Relaxed crystal structures

TiCl2 (P63/mmc), no spin, relaxed in HSE06+D3:
{"group": "P6_3/mmc", "cell": {"a": 3.192, "c": 12.225}, "sites": [["Ti", "2c", "1/3", "2/3", 0.25], ["Cl", "4f", "1/3", "2/3", 0.6215]]}

VS2 (P63/mmc), relaxed in HSE06+D3:
{"group": "P6_3/mmc", "cell": {"a": 3.11, "c": 11.675}, "sites": [["V", "2c", "1/3", "2/3", 0.25], ["S", "4f", "1/3", "2/3", 0.6239]]}

ZrF2 (P63/mmc), relaxed in HSE06+D3:
{"group": "P6_3/mmc", "cell": {"a": 3.061, "c": 9.848}, "sites": [["Zr", "2c", "1/3", "2/3", 0.25], ["F", "4f", "1/3", "2/3", 0.612]]}

HfCl2 (P63/mmc), relaxed in HSE06+D3:
{"group": "P6_3/mmc", "cell": {"a": 3.294, "c": 12.742}, "sites": [["Hf", "2c", "1/3", "2/3", 0.25], ["Cl", "4f", "1/3", "2/3", 0.6153]]}

HgCl2 (P63/mmc), relaxed in HSE06+D3:
{"group": "P6_3/mmc", "cell": {"a": 4.157, "c": 14.46}, "sites": [["Hg", "2c", "1/3", "2/3", 0.25], ["Cl", "4f", "1/3", "2/3", 0.095]]}
